Relaxed crystal structures

MoCl5 (P-1), relaxed in r2SCAN+U+rVV10:
{"group": "P-1", "cell": {"a": 6.039, "b": 6.549, "c": 8.998, "alpha": 108.37, "beta": 90.78, "gamma": 115.96}, "sites": [["Mo", "2i", 0.1035, 0.2133, 0.2168], ["Cl", "2i", 0.0631, 0.8079, 0.5603], ["Cl", "2i", 0.1283, 0.6291, 0.8568], ["Cl", "2i", 0.2547, 0.1957, 0.9549], ["Cl", "2i", 0.3009, -0.0047, 0.2385], ["Cl", "2i", 0.4398, 0.5806, 0.3429]]}

KMoCl6 (C2), relaxed in r2SCAN+U+rVV10:
{"group": "C2", "cell": {"a": 9.214, "b": 10.423, "c": 6.543, "beta": 134.64}, "sites": [["K", "2a", 0, 0, 0], ["Mo", "2b", 0, 0.2482, 0.5], ["Cl", "2b", 0, 0.0213, 0.5], ["Cl", "2b", 0, 0.4759, 0.5], ["Cl", "4c", 0.1913, 0.2534, 0.3892], ["Cl", "4c", 0.1991, 0.7444, 0.0137]]}

NaMoCl6 (P-1), relaxed in r2SCAN+U+rVV10:
{"group": "P-1", "cell": {"a": 6.221, "b": 6.272, "c": 6.803, "alpha": 62.75, "beta": 63.13, "gamma": 60.55}, "sites": [["Na", "1a", 0, 0, 0], ["Mo", "1h", 0.5, 0.5, 0.5], ["Cl", "2i", 0.1088, 0.7099, 0.7325], ["Cl", "2i", 0.2841, 0.5472, 0.2686], ["Cl", "2i", 0.4501, 0.1019, 0.7339]]}

MoOCl3 (P-421m), relaxed in r2SCAN+U+rVV10:
{"group": "P-42_1m", "cell": {"a": 10.684, "c": 3.906}, "sites": [["Mo", "4e", 0.1218, 0.6218, 0.3334], ["O", "4e", 0.1125, 0.6125, 0.7685], ["Cl", "4e", 0.3914, 0.8914, 0.7555], ["Cl", "8f", 0.3328, 0.6123, 0.2476]]}

Mo3O3Cl11 (P1), relaxed in r2SCAN+U+rVV10:
{"group": "P1", "cell": {"a": 8.562, "b": 8.351, "c": 8.43, "alpha": 60, "beta": 58.77, "gamma": 89.83}, "sites": [["Mo", "1a", 0, 0, 0], ["Mo", "1a", 0.6268, 0.6509, 0.6756], ["Mo", "1a", 0.277, 0.3098, 0.3518], ["O", "1a", 0.8219, 0.8482, 0.2848], ["O", "1a", 0.4839, 0.5044, 0.9652], ["O", "1a", 0.1163, 0.16, 0.6446], ["Cl", "1a", 0.2677, 0.0824, 0.9689], ["Cl", "1a", 0.9343, 0.2881, 0.9314], ["Cl", "1a", 0.0703, 0.7612, 0.9352], ["Cl", "1a", 0.9158, 0.7542, 0.6099], ["Cl", "1a", 0.5891, 0.9431, 0.6188], ["Cl", "1a", 0.3976, 0.6096, 0.6232], ["Cl", "1a", 0.7283, 0.4204, 0.6118], ["Cl", "1a", 0.5576, 0.4071, 0.3053], ["Cl", "1a", 0.2443, 0.6029, 0.2934], ["Cl", "1a", 0.0679, 0.2829, 0.27], ["Cl", "1a", 0.3837, 0.0766, 0.2994]]}

MoOCl4 (I4), no spin, relaxed in r2SCAN+U+rVV10:
{"group": "I4", "cell": {"a": 8.308, "c": 4.005}, "sites": [["Mo", "2a", 0, 0, 0.085], ["O", "2a", 0, 0, 0.5066], ["Cl", "8c", 0.2628, 0.0722, -0.0084]]}

Mo3O3Cl11 (P1), relaxed in r2SCAN+U+rVV10:
{"group": "P1", "cell": {"a": 8.156, "b": 8.211, "c": 8.503, "alpha": 60.76, "beta": 61.35, "gamma": 91.35}, "sites": [["Mo", "1a", 0, 0, 0], ["Mo", "1a", 0.4923, 0.9954, 0.0007], ["Mo", "1a", 0.9519, 0.4478, 0.0023], ["O", "1a", 0.1942, 0.9326, -0.0011], ["O", "1a", 0.6936, 1.0423, 0.0024], ["O", "1a", 1.0295, 0.2208, 0.9864], ["Cl", "1a", 0.7577, 0.8074, 0.3626], ["Cl", "1a", 0.1103, 0.1455, 0.6455], ["Cl", "1a", 0.2697, 1.0477, 0.2515], ["Cl", "1a", 0.5387, 0.3018, 0.728], ["Cl", "1a", 0.3406, 0.6632, 0.2706], ["Cl", "1a", 0.6146, 0.9141, 0.754], ["Cl", "1a", 0.8308, 0.701, 0.0348], ["Cl", "1a", 0.0196, 0.3735, 0.2578], ["Cl", "1a", 0.6321, 0.2298, 0.2812], ["Cl", "1a", 0.2691, 0.6677, 0.7276], ["Cl", "1a", 0.8889, 0.5233, 0.7421]]}

Mo3O3Cl11 (P1), relaxed in r2SCAN+U+rVV10:
{"group": "P1", "cell": {"a": 8.091, "b": 8.501, "c": 8.63, "alpha": 59.15, "beta": 61.94, "gamma": 93.28}, "sites": [["Mo", "1a", 0, 0, 0], ["Mo", "1a", 0.5027, 0.0248, 0.9952], ["Mo", "1a", 0.9751, 0.4467, 0.9869], ["O", "1a", 0.206, 0.9669, 0.9899], ["O", "1a", 0.705, 0.0671, 0.0011], ["O", "1a", 0.0421, 0.2715, 0.9539], ["Cl", "1a", 0.7676, 0.86, 0.3706], ["Cl", "1a", 0.121, 0.1846, 0.6299], ["Cl", "1a", 0.288, 0.0881, 0.2285], ["Cl", "1a", 0.578, 0.3344, 0.6991], ["Cl", "1a", 0.3213, 0.6929, 0.2874], ["Cl", "1a", 0.6211, 0.9382, 0.764], ["Cl", "1a", 0.8258, 0.7102, 0.0802], ["Cl", "1a", 0.0465, 0.401, 0.2291], ["Cl", "1a", 0.6418, 0.2578, 0.2806], ["Cl", "1a", 0.2705, 0.7229, 0.713], ["Cl", "1a", 0.8707, 0.5765, 0.7608]]}

KMoOCl4 (P4), relaxed in r2SCAN+U+rVV10:
{"group": "P4", "cell": {"a": 6.666, "c": 3.982}, "sites": [["Mo", "1a", 0, 0, 0.09], ["O", "1a", 0, 0, 0.514], ["K", "1b", 0.5, 0.5, 0.4929], ["Cl", "4d", 0.3031, 0.1772, -0.0069]]}

K3Mo2O2Cl8 (Fmmm), relaxed in r2SCAN+U+rVV10:
{"group": "Fmmm", "cell": {"a": 7.563, "b": 14.458, "c": 14.505}, "sites": [["K", "4a", 0, 0, 0], ["K", "8c", 0, 0.25, 0.25], ["Mo", "8d", 0.25, 0, 0.25], ["O", "8i", 0, 0, 0.2494], ["Cl", "32p", 0.2499, 0.1189, 0.1322]]}

Mo3O3Cl11 (Cm), relaxed in r2SCAN+U+rVV10:
{"group": "Cm", "cell": {"a": 11.478, "b": 12.164, "c": 8.14, "beta": 132.58}, "sites": [["Mo", "2a", 0, 0, 0], ["Mo", "2a", 0.0286, 0, 0.5323], ["Mo", "2a", 0.4405, 0, 0.4693], ["O", "2a", 0.9536, 0, 0.7561], ["O", "2a", 0.0782, 0, 0.3797], ["O", "2a", 0.2465, 0, 0.2192], ["Cl", "4b", 0.0298, 0.1845, 0.0898], ["Cl", "4b", 0.1976, 0.1315, 0.7966], ["Cl", "4b", 0.8346, 0.1308, 0.3459], ["Cl", "2a", 0.7533, 0, 0.8961], ["Cl", "4b", 0.5474, 0.1299, 0.4036], ["Cl", "4b", 0.4236, 0.1309, 0.6528]]}

Mo3O3Cl11 (Cm), relaxed in r2SCAN:
{"group": "Cm", "cell": {"a": 11.886, "b": 12.533, "c": 8.282, "beta": 131.35}, "sites": [["Mo", "2a", 0, 0, 0], ["Mo", "2a", 0.0248, 0, 0.5218], ["Mo", "2a", 0.4204, 0, 0.4406], ["O", "2a", 0.9668, 0, 0.7702], ["O", "2a", 0.0658, 0, 0.3628], ["O", "2a", 0.2342, 0, 0.2112], ["Cl", "4b", 0.0307, 0.1781, 0.0869], ["Cl", "4b", 0.1872, 0.1277, 0.7712], ["Cl", "4b", 0.8403, 0.1266, 0.3555], ["Cl", "2a", 0.7632, 0, 0.8834], ["Cl", "4b", 0.521, 0.1254, 0.3692], ["Cl", "4b", 0.4261, 0.1258, 0.6444]]}
